Relaxed point defects in Bi2Mo3O12 (P21/c)

Each is one defect in a periodic cell, named by the atoms that it adds and removes. Nearby atoms may have rearranged, and its site needn't be the most stable one. Unless it was free, the lattice is the bulk crystal's, which may come from another functional.

As in place of one Mo atom (AsBi16Mo23O96, charge -1), loosely relaxed in r2SCAN:
136
Lattice="4.9268 0 -10.8833 7.7082 -11.4661 -0.0292 -7.7082 -11.4661 0.0292" pbc="T T T"
O 2.479 -17.923 -10.67
O 2.785 -6.406 -10.62
O 9.394 -14.809 -10.152
O 1.699 -14.836 -10.109
O 2.785 -9.12 -10.088
O 5.494 -9.072 -10.087
O 10.507 -9.123 -10.148
Bi 3.869 -4.187 -10.065
Mo 4.196 -21.608 -9.977
O 5.523 -20.482 -10.01
Bi 3.841 -15.726 -10.004
O -1.999 -11.998 -9.998
O 5.583 -12.023 -10.046
Mo 4.159 -10.176 -9.994
O 2.173 -11.795 -9.867
O 9.814 -11.781 -9.893
Mo 7.677 -15.459 -9.754
Mo -0.029 -15.49 -9.739
O 5.909 -14.941 -9.273
O 5.931 -3.489 -9.267
O 5.342 -17.848 -9.199
O 5.391 -6.415 -9.168
O 3.611 -13.873 -8.695
O 7.885 -13.593 -8.661
Mo 1.952 -12.984 -8.674
Mo 9.653 -12.962 -8.691
O 3.616 -2.349 -8.723
O 8.048 -16.635 -8.564
O 0.194 -13.595 -8.637
O 0.346 -16.632 -8.513
O -3.476 -10.862 -8.253
O 4.231 -10.846 -8.272
Bi 1.69 -7.278 -8.298
Bi 1.703 -18.71 -8.222
Bi -2.001 -12.973 -8.063
Bi 5.694 -12.986 -8.086
O 3.22 -5.08 -8.092
O 3.172 -16.591 -8.044
O 7.069 -10.882 -7.838
Mo 5.453 -18.703 -7.672
O -0.639 -10.896 -7.734
O -0.49 -7.858 -7.669
O 7.235 -7.866 -7.673
O 3.806 -19.585 -7.629
O 3.799 -8.117 -7.635
Mo 5.463 -7.241 -7.639
O 9.767 -12.107 -7.17
O 2.069 -12.137 -7.15
O 1.491 -9.208 -7.07
O 9.198 -9.222 -7.05
Mo 7.431 -9.742 -6.609
O 5.261 -17.517 -6.473
Mo -0.272 -9.718 -6.545
O 5.255 -6.045 -6.452
Mo 3.204 -4.416 -6.374
O 1.883 -3.304 -6.376
Bi 3.561 -21.436 -6.251
O 1.766 -17.738 -6.273
Mo 3.208 -15.891 -6.324
O 1.879 -14.778 -6.274
Bi 3.556 -9.958 -6.319
O 1.825 -6.292 -6.344
O 4.589 -14.85 -6.192
O -1.986 -9.069 -6.159
O 5.71 -9.08 -6.221
O 4.586 -3.375 -6.182
O -2.838 -12.158 -5.656
O 4.85 -12.156 -5.692
O 7.743 -10.79 -5.221
O 0.103 -10.725 -5.141
O 0.334 -8.035 -4.777
O 0.36 -19.577 -4.691
O 3.082 -19.583 -4.705
O -0.782 -13.852 -4.662
O 6.917 -13.82 -4.676
Mo 1.727 -18.516 -4.563
O 3.153 -16.639 -4.611
O 3.041 -8.146 -4.628
Mo 1.724 -7.012 -4.614
O 3.079 -5.166 -4.64
Bi 1.369 -12.941 -4.548
O -0.294 -5.361 -4.481
Bi 1.417 -1.384 -4.532
O -0.291 -16.902 -4.44
Mo -2.511 -13.214 -4.28
Mo 5.205 -13.173 -4.291
O -4.878 -10.853 -3.854
O -4.271 -13.749 -3.824
O 3.435 -13.701 -3.835
O 2.854 -10.79 -3.736
Mo -0.524 -15.702 -3.26
O 1.135 -14.808 -3.265
Mo -0.512 -4.182 -3.276
O 1.143 -3.316 -3.257
O -2.302 -15.111 -3.237
O 5.408 -15.063 -3.234
O 5.56 -12.014 -3.077
O -2.177 -12.095 -3.027
O 1.734 -6.362 -2.872
O 1.782 -17.836 -2.839
Bi -0.894 -9.975 -2.764
Bi 6.992 -10.001 -2.791
Bi 3.219 -15.687 -2.651
O 8.365 -12.079 -2.653
Bi 3.207 -4.236 -2.68
O 0.668 -12.086 -2.6
O 4.636 -6.35 -2.447
As -4.816 -10.196 -2.272
O 1.503 -20.572 -2.188
Mo 2.953 -9.936 -2.212
O 4.751 -9.38 -2.245
O 1.234 -9.11 -2.23
O -3.229 -6.329 -2.222
O -3.317 -9.331 -2.126
O -0.423 -5.047 -1.757
O -0.42 -16.525 -1.73
O -0.968 -19.487 -1.589
O -1.105 -8.098 -1.6
Mo 4.971 -7.492 -1.217
O -5.054 -11.289 -1.034
O 2.733 -11.121 -1.018
Mo -2.821 -7.454 -0.992
Mo 0.723 -12.772 -0.879
O 3.191 -8.126 -0.885
Bi 1.027 -7.26 -0.943
Mo 0.924 -1.251 -0.862
Bi 1.185 -18.755 -0.842
O -0.594 -13.9 -0.818
O -0.731 -10.937 -0.828
O 7.067 -10.899 -0.821
O -0.456 -2.329 -0.781
O -5.5 -13.88 -0.683
O 2.118 -13.791 -0.746
O 2.361 -16.46 -0.271
O 2.388 -5.075 -0.252
O -4.415 -7.816 -0.187

As in place of one Mo atom (AsBi16Mo23O96, charge +1), loosely relaxed in r2SCAN:
136
Lattice="4.9268 0 -10.8833 7.7082 -11.4661 -0.0292 -7.7082 -11.4661 0.0292" pbc="T T T"
O 7.519 -16.535 -10.771
O 2.531 -17.877 -10.619
O 2.614 -6.478 -10.646
O 2.825 -9.171 -10.202
O 10.531 -9.079 -10.16
O 1.68 -14.847 -10.085
O 9.348 -14.614 -10.148
Mo 4.181 -21.614 -9.994
O 5.532 -20.514 -10.043
Bi 3.852 -15.794 -9.964
O -2.107 -12.026 -10.021
O 5.573 -12.03 -10.018
Mo 4.212 -10.186 -9.998
O 5.518 -9.053 -10.019
Bi 3.775 -4.232 -10.029
As 7.6 -14.905 -9.907
O 2.198 -11.825 -9.926
O 9.911 -11.702 -9.907
Mo -0.061 -15.49 -9.726
O 5.925 -14.885 -9.3
O 5.871 -3.499 -9.31
O 5.231 -17.856 -9.176
O 7.899 -16.619 -9.245
O 5.311 -6.383 -9.172
Mo 9.688 -12.928 -8.759
O 3.601 -13.893 -8.696
O 0.141 -13.596 -8.702
O 7.832 -13.518 -8.686
Mo 1.933 -13.015 -8.745
O 3.603 -2.355 -8.738
O 0.286 -16.631 -8.497
O 4.203 -10.846 -8.268
Bi 1.699 -7.239 -8.278
Bi 1.666 -18.717 -8.197
O -3.484 -10.838 -8.245
Bi -1.989 -12.983 -8.077
O 3.104 -5.089 -8.075
O 3.129 -16.578 -8.015
Bi 5.594 -12.971 -8.032
O -0.66 -10.883 -7.82
O 7.032 -10.879 -7.823
O 3.756 -8.113 -7.652
O -0.521 -7.812 -7.685
O 7.195 -7.839 -7.658
Mo 5.426 -7.227 -7.65
O 3.76 -19.588 -7.595
Mo 5.418 -18.698 -7.648
O 2.016 -12.194 -7.208
O 9.734 -12.142 -7.199
O 1.465 -9.192 -7.096
O 9.164 -9.217 -7.052
Mo -0.29 -9.73 -6.607
Mo 7.395 -9.741 -6.6
O 5.217 -17.506 -6.454
O 5.194 -6.04 -6.46
Bi 3.555 -21.431 -6.312
Mo 3.207 -15.911 -6.29
Bi 3.527 -9.931 -6.308
O 1.709 -6.253 -6.324
Mo 3.173 -4.41 -6.345
O 1.844 -3.297 -6.281
O 1.791 -17.769 -6.232
O 4.574 -14.855 -6.187
O 1.861 -14.808 -6.194
O -2.006 -9.07 -6.208
O 5.669 -9.075 -6.219
O 4.556 -3.377 -6.217
O -2.817 -12.162 -5.644
O 4.822 -12.171 -5.65
O 0.089 -10.758 -5.229
O 7.74 -10.783 -5.218
O -0.756 -13.875 -4.652
O 6.921 -13.842 -4.663
O 0.323 -8.081 -4.714
O 3.03 -8.115 -4.707
O 0.325 -19.568 -4.648
O 3.037 -19.638 -4.573
O 3.173 -16.66 -4.574
Bi 1.385 -13.028 -4.606
Mo 1.687 -7.017 -4.603
O 3.103 -5.172 -4.636
Mo 1.704 -18.525 -4.517
Bi 1.383 -1.475 -4.55
O -0.29 -16.905 -4.39
O -0.292 -5.411 -4.431
Mo -2.482 -13.198 -4.26
Mo 5.211 -13.188 -4.261
O -4.248 -13.72 -3.811
O 3.446 -13.748 -3.8
O -4.834 -10.817 -3.694
O 2.918 -10.773 -3.68
O 1.146 -3.34 -3.261
Mo -0.502 -15.695 -3.219
O -2.278 -15.097 -3.2
O 5.418 -15.091 -3.216
O 1.165 -14.819 -3.244
Mo -0.504 -4.223 -3.236
O -2.102 -12.064 -3.037
O 5.568 -12.042 -3.044
O 1.766 -6.374 -2.862
O 1.768 -17.838 -2.798
Bi -0.731 -9.938 -2.81
Bi 6.95 -9.946 -2.807
Bi 3.28 -15.702 -2.65
Bi 3.243 -4.235 -2.668
O 0.786 -12.131 -2.576
O 8.42 -12.074 -2.621
O -3.078 -6.316 -2.356
O 4.604 -6.328 -2.376
Mo -4.695 -9.97 -2.171
O -2.921 -9.36 -2.232
O 4.774 -9.357 -2.176
O 1.355 -9.085 -2.171
O 1.338 -20.564 -2.144
Mo 3.004 -9.975 -2.139
O -0.372 -16.5 -1.67
O -0.385 -5.069 -1.713
O -0.959 -19.44 -1.581
O -0.945 -8.007 -1.641
Mo -2.713 -7.483 -1.155
Mo 4.972 -7.46 -1.145
O -4.876 -11.154 -0.977
O 2.746 -11.194 -0.967
O -0.538 -13.847 -0.873
Mo 0.751 -12.729 -0.862
O -0.555 -10.947 -0.861
Bi 1.11 -7.212 -0.895
Mo 0.739 -1.314 -0.879
Bi 1.1 -18.75 -0.837
O 7.036 -10.898 -0.849
O -0.6 -2.418 -0.848
O -5.593 -13.824 -0.719
O -4.426 -8.13 -0.748
O 3.252 -8.116 -0.748
O 2.184 -13.892 -0.548
O 2.4 -5.054 -0.271

As in place of one Mo atom (AsBi16Mo23O96, charge +3, atomic moments summing to 1.7 μB), loosely relaxed in r2SCAN:
136
Lattice="4.9268 0 -10.8833 7.7082 -11.4661 -0.0292 -7.7082 -11.4661 0.0292" pbc="T T T"
O 7.512 -16.707 -10.803
O 2.587 -6.506 -10.668
O 2.597 -17.853 -10.637
O 5.567 -20.524 -10.095
O 1.749 -14.886 -10.093
O 2.793 -9.2 -10.118
O 10.564 -9.092 -10.129
Mo 4.217 -21.629 -9.985
Bi 3.833 -15.844 -9.972
O -2.096 -12.047 -10.017
O 5.445 -12.047 -10.018
O 5.474 -9.074 -9.983
As 7.505 -14.256 -9.896
O 2.291 -11.841 -9.938
O 10.129 -11.753 -9.872
Mo 4.186 -10.21 -9.949
Bi 3.953 -4.366 -9.937
O 7.744 -17.376 -9.807
O 9.134 -14.74 -9.829
Mo -0.018 -15.507 -9.727
O 5.906 -3.531 -9.282
O 5.284 -17.87 -9.154
O 6.163 -14.964 -9.183
O 5.277 -6.33 -9.207
O 0.165 -13.61 -8.77
Mo 1.964 -13.036 -8.77
O 7.804 -12.928 -8.816
O 3.634 -13.908 -8.671
Mo 9.789 -12.888 -8.663
O 3.606 -2.435 -8.687
O 0.325 -16.654 -8.514
Bi 1.725 -18.773 -8.213
O -3.385 -10.816 -8.225
O 4.206 -10.85 -8.183
Bi 1.814 -7.383 -8.209
Bi -1.936 -12.961 -8.067
O 3.147 -16.613 -8.038
O 3.128 -5.158 -8.037
Bi 5.452 -12.784 -7.874
O -0.613 -10.909 -7.825
O 6.916 -10.786 -7.708
O -0.478 -7.855 -7.679
O 7.196 -7.843 -7.713
Mo 5.483 -7.182 -7.661
O 3.799 -19.595 -7.582
Mo 5.462 -18.719 -7.626
O 3.829 -8.11 -7.57
O 2.004 -12.236 -7.23
O 9.86 -12.055 -7.143
O 1.528 -9.231 -7.025
O 9.172 -9.221 -7.031
Mo -0.267 -9.755 -6.604
Mo 7.411 -9.69 -6.496
O 5.359 -6.003 -6.471
O 5.276 -17.518 -6.444
Mo 3.076 -4.37 -6.354
O 1.765 -3.233 -6.426
Bi 3.582 -21.447 -6.292
O 1.802 -17.783 -6.261
Mo 3.203 -15.92 -6.316
O 1.678 -6.276 -6.31
O 4.557 -14.851 -6.196
O 1.846 -14.828 -6.235
O -1.962 -9.098 -6.178
O 4.481 -3.385 -6.2
Bi 3.605 -9.869 -6.143
O 5.719 -8.984 -6.063
O -2.826 -12.165 -5.674
O 4.808 -12.152 -5.647
O 0.104 -10.78 -5.223
O 7.767 -10.798 -5.164
O 0.329 -19.592 -4.702
O -0.78 -13.876 -4.702
O 6.892 -13.83 -4.658
Bi 1.342 -13.057 -4.672
O 0.316 -8.086 -4.656
O 3.032 -8.079 -4.669
O 3.045 -19.655 -4.573
Mo 1.709 -18.547 -4.556
O 3.184 -16.674 -4.608
Mo 1.666 -6.996 -4.577
O 3.001 -5.113 -4.643
Bi 1.377 -1.438 -4.522
O -0.332 -16.913 -4.4
O -0.297 -5.408 -4.39
Mo -2.498 -13.19 -4.279
Mo 5.199 -13.208 -4.244
O 3.431 -13.77 -3.84
O -4.268 -13.701 -3.81
O -4.846 -10.842 -3.739
O 2.924 -10.768 -3.656
O 1.142 -14.817 -3.278
Mo -0.527 -15.7 -3.235
O -2.296 -15.083 -3.221
O 5.407 -15.082 -3.196
Mo -0.514 -4.226 -3.193
O 1.117 -3.323 -3.235
O -2.105 -12.045 -3.073
O 5.527 -12.068 -3.015
Bi -0.735 -9.864 -2.881
O 1.737 -17.852 -2.85
Bi 6.913 -10.009 -2.806
O 1.762 -6.347 -2.84
Bi 3.252 -15.704 -2.715
Bi 3.221 -4.193 -2.672
O 0.718 -12.067 -2.646
O 8.402 -12.073 -2.617
O -3.082 -6.292 -2.385
O 4.581 -6.342 -2.38
O -2.917 -9.346 -2.302
O 1.308 -20.618 -2.191
Mo -4.681 -9.976 -2.221
O 1.352 -9.052 -2.177
Mo 2.972 -9.973 -2.112
O 4.742 -9.371 -2.119
O -0.395 -16.498 -1.681
O -0.378 -5.081 -1.671
O -0.995 -19.475 -1.629
O -0.95 -8.003 -1.645
Mo -2.732 -7.479 -1.201
Mo 4.949 -7.459 -1.146
O -0.576 -13.818 -0.961
O -4.808 -11.15 -1.019
Bi 0.998 -18.856 -0.934
Mo 0.59 -12.585 -0.933
O 2.646 -11.177 -0.935
O -0.575 -10.896 -0.889
Bi 1.09 -7.191 -0.902
Mo 0.721 -1.337 -0.874
O 7.049 -10.921 -0.843
O -4.437 -8.143 -0.831
O -0.601 -2.449 -0.836
O -5.593 -13.828 -0.724
O 3.246 -8.086 -0.705
O 2.158 -13.783 -0.618
O 2.413 -5.052 -0.272

As in place of one Mo atom (AsBi16Mo23O96, atomic moments summing to 0.9 μB), loosely relaxed in r2SCAN:
136
Lattice="4.9268 0 -10.8833 7.7082 -11.4661 -0.0292 -7.7082 -11.4661 0.0292" pbc="T T T"
O 2.549 -17.915 -10.639
O 2.774 -6.386 -10.577
O 10.526 -9.162 -10.2
O 5.538 -20.555 -10.054
O 9.391 -14.85 -10.136
O -2.096 -12.009 -10.086
O 5.609 -12.003 -10.055
O 2.791 -9.106 -10.114
O 5.507 -9.051 -10.067
Mo 4.199 -21.657 -10.038
O 1.722 -14.82 -10.039
Mo 4.17 -10.155 -10.008
Bi 3.856 -4.268 -10.022
Bi 3.852 -15.722 -9.921
O 2.136 -11.795 -9.876
O 9.852 -11.813 -9.907
Mo -0.007 -15.49 -9.667
Mo 7.676 -15.467 -9.689
O 5.941 -3.468 -9.324
O 5.922 -14.924 -9.212
O 5.372 -17.848 -9.107
O 5.382 -6.396 -9.142
O 3.63 -13.842 -8.666
Mo 1.954 -12.985 -8.678
Mo 9.677 -12.975 -8.687
O 3.613 -2.387 -8.712
O 0.186 -13.6 -8.638
O 7.918 -13.588 -8.633
O 0.321 -16.66 -8.461
O 8.047 -16.63 -8.491
O -3.465 -10.916 -8.306
O 4.216 -10.857 -8.291
Bi 1.698 -7.283 -8.256
Bi 1.735 -18.724 -8.166
Bi -1.998 -12.96 -8.112
Bi 5.7 -12.939 -8.09
O 3.206 -5.126 -8.064
O 3.151 -16.591 -8.013
O 7.079 -10.881 -7.874
O -0.638 -10.902 -7.793
O 3.836 -19.654 -7.685
Mo 5.447 -18.74 -7.593
O 3.794 -8.127 -7.629
O -0.482 -7.873 -7.619
O 7.232 -7.863 -7.64
Mo 5.461 -7.251 -7.624
O 9.812 -12.098 -7.163
O 2.045 -12.15 -7.145
O 1.496 -9.225 -7.068
O 9.194 -9.239 -7.034
Mo -0.273 -9.753 -6.572
Mo 7.422 -9.759 -6.624
Bi 3.548 -21.563 -6.381
O 5.18 -17.603 -6.363
O 5.255 -6.075 -6.416
Mo 3.224 -4.435 -6.352
Bi 3.542 -9.982 -6.329
O 1.808 -6.309 -6.303
O 1.901 -3.315 -6.342
O 1.976 -17.882 -6.222
Mo 3.128 -15.995 -6.236
O 1.832 -14.841 -6.223
O -1.98 -9.12 -6.158
O 5.695 -9.116 -6.233
O 4.614 -3.407 -6.215
O 4.519 -14.976 -6.034
O -2.809 -12.191 -5.747
O 4.793 -12.241 -5.725
O 0.119 -10.776 -5.183
O 7.733 -10.818 -5.247
O 0.229 -19.591 -4.655
O -0.753 -13.863 -4.7
O 6.901 -13.869 -4.702
O 0.354 -8.083 -4.709
Bi 1.377 -12.94 -4.551
O 3.067 -8.162 -4.625
Mo 1.739 -7.044 -4.584
O 3.123 -5.183 -4.63
Bi 1.38 -1.487 -4.587
O 2.983 -16.664 -4.463
Mo 1.483 -18.433 -4.379
O -0.1 -16.93 -4.41
O -0.329 -5.401 -4.445
Mo -2.487 -13.216 -4.337
Mo 5.185 -13.231 -4.318
O 2.911 -19.789 -4.227
O -4.715 -10.928 -4.039
O -4.247 -13.757 -3.875
O 3.427 -13.724 -3.782
O 2.865 -10.788 -3.728
Mo -0.495 -15.691 -3.251
O -2.273 -15.123 -3.298
O 1.142 -3.348 -3.273
O 5.412 -15.086 -3.197
O 1.107 -14.763 -3.175
Mo -0.518 -4.229 -3.235
O -2.135 -12.077 -3.114
O 5.553 -12.028 -3.14
As -4.599 -9.626 -2.988
Bi 6.87 -10.002 -2.874
O 1.771 -6.361 -2.859
Bi -0.765 -9.937 -2.79
O 8.354 -12.036 -2.731
Bi 3.242 -4.229 -2.684
O 1.753 -17.891 -2.62
Bi 3.241 -15.657 -2.574
O 0.699 -12.07 -2.59
O 4.649 -6.302 -2.406
O 4.771 -9.355 -2.272
O -3.069 -9.219 -2.347
Mo 2.99 -9.944 -2.2
O 1.299 -9.091 -2.184
O -3.124 -6.257 -2.23
O 1.362 -20.633 -2.071
O -0.455 -16.489 -1.724
O -0.387 -5.105 -1.726
O -0.949 -19.466 -1.603
O -1.003 -8.054 -1.565
O -5.399 -10.221 -1.471
Mo 5.01 -7.461 -1.192
O 2.806 -11.133 -1.01
Mo -2.741 -7.405 -1.019
Mo 0.699 -1.254 -0.973
O -5.512 -13.572 -0.871
Mo 0.731 -12.778 -0.875
O 7.021 -10.936 -0.911
O 3.255 -8.124 -0.855
Bi 1.082 -7.241 -0.906
O -0.533 -2.472 -0.922
O -0.6 -13.882 -0.798
O -0.723 -10.914 -0.833
Bi 1.169 -18.669 -0.653
O 2.117 -13.806 -0.715
O -4.377 -7.829 -0.356
O 2.442 -4.976 -0.255
O 2.316 -16.487 -0.186

As in place of one Mo atom (AsBi16Mo23O96, charge +2, atomic moments summing to 0.9 μB), loosely relaxed in r2SCAN:
136
Lattice="4.9268 0 -10.8833 7.7082 -11.4661 -0.0292 -7.7082 -11.4661 0.0292" pbc="T T T"
O 7.4 -16.311 -10.859
O 2.594 -6.508 -10.652
O 2.578 -17.855 -10.612
O 2.813 -9.193 -10.198
O 5.552 -20.527 -10.061
O 1.737 -14.878 -10.087
O 10.546 -9.098 -10.122
Mo 4.197 -21.633 -9.978
O 7.645 -17.32 -10.011
O -2.106 -12.043 -10.016
O 5.471 -12.036 -10.017
Mo 4.204 -10.197 -9.973
O 5.494 -9.054 -9.996
Bi 3.851 -15.844 -9.945
As 7.529 -14.573 -9.937
O 2.287 -11.839 -9.942
O 10.066 -11.766 -9.895
Bi 3.909 -4.327 -9.936
O 9.238 -14.789 -9.784
Mo -0.023 -15.496 -9.718
O 5.9 -3.518 -9.277
O 5.286 -6.335 -9.187
O 5.248 -17.86 -9.144
O 6.066 -14.929 -9.122
O 7.796 -13.145 -8.865
O 0.166 -13.597 -8.758
Mo 1.969 -13.029 -8.767
O 3.633 -13.906 -8.676
Mo 9.728 -12.92 -8.698
O 3.61 -2.413 -8.687
O 0.319 -16.637 -8.496
Bi 1.694 -18.75 -8.198
O -3.427 -10.835 -8.223
O 4.212 -10.834 -8.221
Bi 1.74 -7.296 -8.228
Bi -1.97 -12.972 -8.07
O 3.128 -16.607 -8.023
Bi 5.551 -12.862 -7.959
O 3.128 -5.148 -8.03
O -0.638 -10.888 -7.836
O 6.972 -10.819 -7.775
O -0.512 -7.823 -7.668
O 7.19 -7.841 -7.699
Mo 5.452 -7.202 -7.654
O 3.775 -19.598 -7.58
Mo 5.426 -18.707 -7.617
O 3.776 -8.092 -7.61
O 2.015 -12.219 -7.23
O 9.788 -12.091 -7.167
O 1.49 -9.198 -7.07
O 9.161 -9.219 -7.028
Mo -0.284 -9.74 -6.615
Mo 7.398 -9.711 -6.544
O 5.305 -6.03 -6.455
O 5.219 -17.513 -6.427
O 1.789 -3.251 -6.371
Bi 3.559 -21.456 -6.29
Mo 3.208 -15.923 -6.297
O 1.659 -6.25 -6.304
Mo 3.109 -4.377 -6.34
O 1.786 -17.785 -6.24
O 4.56 -14.855 -6.189
O 1.851 -14.825 -6.209
Bi 3.561 -9.886 -6.233
O -1.989 -9.092 -6.187
O 5.683 -9.018 -6.153
O 4.51 -3.378 -6.198
O -2.83 -12.164 -5.662
O 4.82 -12.153 -5.648
O 0.103 -10.774 -5.244
O 7.729 -10.797 -5.194
O 0.314 -19.594 -4.664
O -0.768 -13.874 -4.685
O 6.906 -13.831 -4.658
Bi 1.365 -13.058 -4.658
O 0.31 -8.089 -4.661
O 3.02 -8.078 -4.699
O 3.03 -19.653 -4.566
O 3.175 -16.677 -4.593
Mo 1.66 -6.999 -4.581
O 3.042 -5.129 -4.636
Mo 1.693 -18.545 -4.527
Bi 1.374 -1.443 -4.525
O -0.308 -16.917 -4.387
O -0.291 -5.411 -4.4
Mo -2.492 -13.194 -4.271
Mo 5.205 -13.191 -4.253
O 3.436 -13.754 -3.826
O -4.262 -13.704 -3.803
O -4.851 -10.832 -3.748
O 2.942 -10.739 -3.652
O 1.153 -14.817 -3.261
Mo -0.52 -15.697 -3.229
O -2.294 -15.085 -3.221
O 5.413 -15.086 -3.205
Mo -0.512 -4.222 -3.207
O 1.13 -3.325 -3.242
O -2.094 -12.054 -3.062
O 5.545 -12.053 -3.026
Bi -0.712 -9.888 -2.868
O 1.753 -17.854 -2.819
Bi 6.948 -9.962 -2.79
O 1.77 -6.35 -2.844
Bi 3.255 -15.711 -2.694
Bi 3.229 -4.202 -2.664
O 0.762 -12.09 -2.628
O 8.409 -12.073 -2.608
O -3.086 -6.308 -2.355
O 4.616 -6.33 -2.372
O -2.898 -9.355 -2.312
Mo -4.665 -9.983 -2.217
O 1.368 -9.049 -2.175
O 1.334 -20.615 -2.144
Mo 2.999 -9.958 -2.105
O 4.776 -9.36 -2.118
O -0.406 -16.479 -1.675
O -0.935 -7.997 -1.652
O -0.379 -5.069 -1.684
O -0.96 -19.453 -1.579
Mo -2.707 -7.495 -1.179
Mo 4.986 -7.451 -1.138
O -4.772 -11.172 -1.03
O -0.522 -13.822 -0.935
Mo 0.678 -12.621 -0.913
O 2.674 -11.177 -0.941
O -0.525 -10.91 -0.889
Bi 1.118 -7.191 -0.891
Mo 0.708 -1.336 -0.87
Bi 1.116 -18.834 -0.842
O 7.044 -10.913 -0.838
O -4.415 -8.191 -0.821
O -0.621 -2.441 -0.833
O -5.609 -13.83 -0.716
O 3.261 -8.092 -0.725
O 2.196 -13.814 -0.563
O 2.413 -5.05 -0.26

Ag in place of one Bi atom (AgBi15Mo24O96, charge -2), loosely relaxed in r2SCAN:
136
Lattice="4.9268 0 -10.8833 7.7082 -11.4661 -0.0292 -7.7082 -11.4661 0.0292" pbc="T T T"
O 2.546 -6.435 -10.652
O 2.528 -17.864 -10.616
O 2.792 -9.128 -10.155
O 5.5 -20.486 -10.066
O 1.684 -14.837 -10.07
O 9.382 -14.82 -10.115
O -1.86 -11.996 -10.129
O 5.569 -12.027 -10.062
O 5.505 -9.068 -10.077
O 10.433 -9.05 -10.122
Mo 4.126 -21.568 -10.006
Bi 3.821 -15.75 -9.995
Mo 4.169 -10.173 -10.025
Bi 3.849 -4.209 -10.001
O 2.141 -11.799 -9.887
O 9.726 -11.753 -9.928
Mo -0.04 -15.505 -9.657
Mo 7.653 -15.485 -9.711
O 5.89 -14.957 -9.276
O 5.914 -3.48 -9.298
O 5.356 -17.788 -9.212
O 5.365 -6.436 -9.137
Mo 9.612 -12.977 -8.763
O 3.611 -2.337 -8.78
O 3.605 -13.857 -8.71
O 7.834 -13.607 -8.705
Mo 1.937 -12.997 -8.695
O 0.173 -13.604 -8.63
O 8.021 -16.623 -8.488
O 0.315 -16.636 -8.434
O -3.495 -10.967 -8.412
O 4.206 -10.846 -8.294
Bi 1.789 -18.869 -8.187
Bi 1.682 -7.305 -8.22
Bi 5.678 -12.974 -8.103
Bi -2.051 -12.844 -8.107
O 3.196 -5.074 -8.051
O 3.166 -16.573 -8.048
O -0.68 -10.898 -7.758
O 7.062 -10.899 -7.822
O 3.892 -19.631 -7.74
Mo 5.431 -18.693 -7.702
O -0.513 -7.889 -7.69
O 3.787 -8.128 -7.625
O 7.234 -7.859 -7.631
Mo 5.461 -7.263 -7.598
O 2.05 -12.167 -7.159
O 9.669 -12.202 -7.216
O 9.174 -9.265 -7.019
O 1.497 -9.198 -7.041
Mo 7.447 -9.752 -6.6
O 5.169 -17.545 -6.46
Mo -0.31 -9.739 -6.527
O 5.222 -6.063 -6.418
Mo 3.224 -15.954 -6.305
Bi 3.551 -9.973 -6.329
O 1.84 -6.301 -6.289
Mo 3.196 -4.428 -6.319
O 1.866 -3.322 -6.278
Ag 3.599 -21.587 -6.174
O 1.99 -17.883 -6.241
O 1.885 -14.85 -6.247
O 4.586 -14.885 -6.158
O 5.692 -9.076 -6.232
O -1.905 -9.099 -6.053
O 4.573 -3.389 -6.14
O -2.818 -12.202 -5.721
O 4.823 -12.174 -5.71
O 0.161 -10.784 -5.156
O 7.702 -10.791 -5.174
O 0.386 -19.53 -4.656
O -0.777 -13.858 -4.657
O 6.916 -13.821 -4.719
O 0.381 -8.059 -4.691
O 3.127 -16.654 -4.551
Bi 1.35 -12.963 -4.593
O 3.083 -8.137 -4.58
O 3.097 -5.163 -4.584
Bi 1.382 -1.393 -4.608
Mo 1.789 -18.519 -4.473
Mo 1.759 -7.018 -4.547
O -0.288 -5.385 -4.469
O -0.382 -16.857 -4.44
Mo -2.511 -13.184 -4.306
Mo 5.196 -13.19 -4.313
O 3.064 -19.642 -4.239
O -4.882 -10.803 -3.857
O -4.283 -13.675 -3.818
O 3.434 -13.711 -3.832
O 2.89 -10.793 -3.712
O 1.126 -14.816 -3.256
Mo -0.515 -4.193 -3.278
O 1.123 -3.292 -3.283
Mo -0.552 -15.676 -3.238
O 5.418 -15.057 -3.245
O -2.322 -15.048 -3.199
O -2.136 -12.002 -3.112
O 5.56 -12.034 -3.098
O 1.696 -17.742 -2.787
Bi 6.949 -9.968 -2.797
Bi -0.76 -9.946 -2.839
O 1.757 -6.348 -2.819
Bi 3.2 -15.659 -2.627
O 0.709 -12.084 -2.625
O 8.408 -12.026 -2.64
Bi 3.199 -4.161 -2.639
Mo -4.699 -9.918 -2.352
O -3.084 -6.26 -2.37
O 4.587 -6.308 -2.36
O -2.934 -9.309 -2.316
O 1.309 -20.566 -2.164
Mo 2.983 -9.951 -2.189
O 4.745 -9.333 -2.213
O 1.33 -9.065 -2.18
O -0.471 -16.516 -1.709
O -0.398 -5.028 -1.749
O -0.99 -19.444 -1.569
O -0.97 -7.978 -1.621
O -4.799 -11.121 -1.165
Mo -2.73 -7.435 -1.175
Mo 4.959 -7.447 -1.138
O 2.754 -11.14 -0.996
O -0.603 -13.872 -0.872
O -5.506 -13.849 -0.85
Mo 0.727 -12.767 -0.904
O -0.684 -10.908 -0.866
Bi 1.101 -7.216 -0.862
Mo 0.831 -1.319 -0.916
Bi 1.103 -18.724 -0.845
O 2.106 -13.81 -0.76
O 6.951 -10.91 -0.82
O -4.443 -8.1 -0.808
O 3.23 -8.103 -0.75
O -0.532 -2.391 -0.792
O 2.4 -16.505 -0.231
O 2.414 -5.064 -0.213
